Relaxed structures: PtPd2Al

In PtPd2Al, every Pd atom was replaced by Cu, Zn or Au. Each began in the structure of PtPd2Al, and the atoms and the lattice relaxed within its symmetry.

PtPd2Al (I4/mcm), relaxed in BEEF-vdW (VASP):
{"group": "I4/mcm", "cell": {"a": 5.456, "c": 8.177}, "sites": [["Al", "4b", 0, 0.5, 0.25], ["Pd", "8h", 0.1991, 0.3009, 0.5], ["Pt", "4a", 0, 0, 0.25]]}

PtPd2Al (I4/mcm), relaxed in HISS (our DFT code):
{"group": "I4/mcm", "cell": {"a": 5.384, "c": 7.972}, "sites": [["Al", "4b", 0, 0.5, 0.25], ["Pd", "8h", 0.1989, 0.3011, 0.5], ["Pt", "4a", 0, 0, 0.25]]}

PtCu2Al (P4/mmm), relaxed in BEEF-vdW (VASP):
{"group": "P4/mmm", "cell": {"a": 3.717, "c": 3.941}, "sites": [["Al", "1d", 0.5, 0.5, 0.5], ["Cu", "2f", 0, 0.5, 0], ["Pt", "1b", 0, 0, 0.5]]}

PtCu2Al (P4/mmm), relaxed in HSE06 (our DFT code):
{"group": "P4/mmm", "cell": {"a": 3.664, "c": 3.934}, "sites": [["Al", "1d", 0.5, 0.5, 0.5], ["Cu", "2f", 0, 0.5, 0], ["Pt", "1b", 0, 0, 0.5]]}

PtCu2Al (P4/mmm), relaxed in HISS (our DFT code):
{"group": "P4/mmm", "cell": {"a": 3.651, "c": 3.935}, "sites": [["Al", "1d", 0.5, 0.5, 0.5], ["Cu", "2f", 0, 0.5, 0], ["Pt", "1b", 0, 0, 0.5]]}

PtZn2Al (P4/mmm), relaxed in PBEsol (VASP):
{"group": "P4/mmm", "cell": {"a": 3.767, "c": 3.967}, "sites": [["Al", "1d", 0.5, 0.5, 0.5], ["Pt", "1b", 0, 0, 0.5], ["Zn", "2f", 0, 0.5, 0]]}

PtZn2Al (P4/mmm), relaxed in BEEF-vdW (VASP):
{"group": "P4/mmm", "cell": {"a": 3.831, "c": 4.056}, "sites": [["Al", "1d", 0.5, 0.5, 0.5], ["Pt", "1b", 0, 0, 0.5], ["Zn", "2f", 0, 0.5, 0]]}

PtZn2Al (P4/mmm), relaxed in HSE06 (our DFT code):
{"group": "P4/mmm", "cell": {"a": 3.787, "c": 4.023}, "sites": [["Al", "1d", 0.5, 0.5, 0.5], ["Pt", "1b", 0, 0, 0.5], ["Zn", "2f", 0, 0.5, 0]]}

PtZn2Al (P4/mmm), relaxed in HISS (our DFT code):
{"group": "P4/mmm", "cell": {"a": 3.775, "c": 4.0}, "sites": [["Al", "1d", 0.5, 0.5, 0.5], ["Pt", "1b", 0, 0, 0.5], ["Zn", "2f", 0, 0.5, 0]]}

PtAu2Al (I4/mcm), unstable to distortion according to a learned potential, relaxed in PBEsol (VASP):
{"group": "I4/mcm", "cell": {"a": 5.588, "c": 8.054}, "sites": [["Al", "4b", 0, 0.5, 0.25], ["Au", "8h", 0.2239, 0.2761, 0.5], ["Pt", "4a", 0, 0, 0.25]]}

PtAu2Al (I4/mcm), unstable to distortion according to a learned potential, relaxed in BEEF-vdW (VASP):
{"group": "I4/mcm", "cell": {"a": 5.57, "c": 8.664}, "sites": [["Al", "4b", 0, 0.5, 0.25], ["Au", "8h", 0.1953, 0.3047, 0.5], ["Pt", "4a", 0, 0, 0.25]]}

PtAu2Al (I4/mcm), unstable to distortion according to a learned potential, relaxed in HSE06 (our DFT code):
{"group": "I4/mcm", "cell": {"a": 5.487, "c": 8.507}, "sites": [["Al", "4b", 0, 0.5, 0.25], ["Au", "8h", 0.1994, 0.3006, 0.5], ["Pt", "4a", 0, 0, 0.25]]}

PtAu2Al (I4/mcm), unstable to distortion according to a learned potential, relaxed in HISS (our DFT code):
{"group": "I4/mcm", "cell": {"a": 5.474, "c": 8.493}, "sites": [["Al", "4b", 0, 0.5, 0.25], ["Au", "8h", 0.2001, 0.2999, 0.5], ["Pt", "4a", 0, 0, 0.25]]}
